Relaxed surfaces of ZrEu4N4 (C2/m)

Miller indices refer to the conventional cell with roughly a = 11.8 Å, b = 3.5 Å, c = 8.7 Å, beta = 120.1°. A slab's termination, or an adsorbate's site, needn't be the most stable one. Unless it was free, the lattice is the bulk crystal's, which may come from another functional.

A (001) slab (8 Eu, 8 N and 2 Zr atoms, net moment 56 μB), relaxed in r2SCAN:
18
Lattice="3.4644 0 0 -1.7322 5.9027 0 0 0 28.8902" pbc="T T F"
Eu 0 5.529 7.775
N 0 0.915 8.66
Eu 1.732 2.658 9.158
N 0 4.49 9.943
Zr 0 0.04 10.658
N 1.732 1.446 11.288
Eu 0 3.291 12.053
N 1.732 4.971 12.733
Eu 1.732 0.495 13.566
Eu 1.732 3.962 15.324
N 0 5.388 16.157
Eu 0 1.166 16.838
N 1.732 3.011 17.602
Zr 0 4.417 18.232
N 1.732 5.87 18.947
Eu 1.732 1.799 19.732
N 0 3.542 20.23
Eu 1.732 4.831 21.115

A (101) slab (20 Eu, 20 N and 5 Zr atoms, net moment 140 μB), relaxed in r2SCAN:
45
Lattice="3.4644 0 0 0 17.9555 0 0 0 30.3296" pbc="T T F"
Eu 0 0.359 7.731
N 1.732 1.989 7.99
Eu 0 3.662 8.048
N 0 0.129 10.145
N 0 3.123 10.216
Eu 1.732 16.228 10.23
Zr 1.732 1.822 10.264
Eu 1.732 12.898 10.306
N 0 14.421 10.547
N 1.732 1.951 12.502
Eu 0 3.668 12.45
Eu 0 0.083 12.631
Eu 0 7.632 12.681
N 1.732 12.916 12.711
Zr 0 14.529 12.732
N 1.732 16.07 12.691
Eu 0 10.959 12.762
N 1.732 9.19 12.979
N 0 14.535 15.007
Eu 1.732 2.202 15.136
N 0 7.6 15.124
Eu 1.732 12.725 15.136
Eu 1.732 5.636 15.193
Zr 1.732 9.181 15.165
N 0 10.761 15.206
Eu 1.732 16.159 15.194
N 0 3.826 15.323
N 1.732 9.171 17.351
N 1.732 2.291 17.639
Zr 0 3.832 17.598
N 1.732 5.445 17.618
Eu 0 7.402 17.568
Eu 0 10.729 17.649
Eu 0 0.323 17.699
N 1.732 16.41 17.828
Eu 0 14.693 17.879
N 0 3.94 19.783
Eu 1.732 5.463 20.023
Eu 1.732 2.133 20.1
N 0 15.238 20.113
Zr 1.732 16.539 20.066
N 0 0.277 20.185
Eu 0 14.699 22.282
N 1.732 16.372 22.34
Eu 0 0.046 22.599

A (20-1) slab (8 Eu, 8 N and 2 Zr atoms, net moment 56 μB), relaxed in r2SCAN:
18
Lattice="3.4644 0 0 1.7322 7.748 0 0 0 25.8925" pbc="T T F"
Eu 3.464 6.037 7.786
N 1.732 0.287 8.821
Eu 1.732 2.618 8.839
N 1.732 5.491 9.356
Zr 3.464 0.04 10.11
N 3.464 2.239 10.461
Eu 3.464 4.913 10.96
N 3.464 7.321 11.722
Eu 1.732 1.941 12.377
Eu 1.732 6.909 13.515
N 3.464 1.529 14.17
Eu 3.464 3.937 14.932
N 3.464 6.611 15.432
Zr 1.732 1.061 15.783
N 1.732 3.359 16.536
N 3.464 0.815 17.071
Eu 1.732 6.232 17.053
Eu 3.464 2.812 18.107

A (20-3) slab (16 Eu, 16 N and 4 Zr atoms, net moment 112 μB), relaxed in r2SCAN:
36
Lattice="3.4644 0 0 -1.7322 15.2821 0 0 0 29.8065" pbc="T T F"
Eu 0 5.969 7.904
N 1.732 6.843 9.231
N 0 4.379 9.528
Eu 0 2.297 10.384
Eu 0 8.179 10.516
Zr 1.732 5.189 10.604
Eu 1.732 11.35 10.77
N 1.732 3.157 11.83
N 0 6.142 11.952
N 1.732 9.362 12.145
N 0 11.999 12.194
Eu 0 4.062 13.317
Eu 1.732 7.281 13.387
Eu 1.732 1.076 13.544
Zr 0 10.257 13.482
Eu 1.732 13.247 13.477
N 1.732 11.172 14.741
N 0 1.892 14.95
N 0 8.418 14.857
N 0 14.42 15.065
Zr 0 0.053 16.325
Eu 1.732 9.234 16.262
Eu 0 12.345 16.33
Eu 1.732 3.029 16.42
Eu 0 6.248 16.49
N 1.732 13.593 17.612
N 1.732 0.948 17.662
N 0 4.168 17.855
N 1.732 7.153 17.976
Eu 0 14.242 19.037
Zr 1.732 5.121 19.202
Eu 0 2.131 19.29
Eu 0 8.013 19.423
N 0 5.931 20.279
N 1.732 3.467 20.575
Eu 0 4.341 21.903
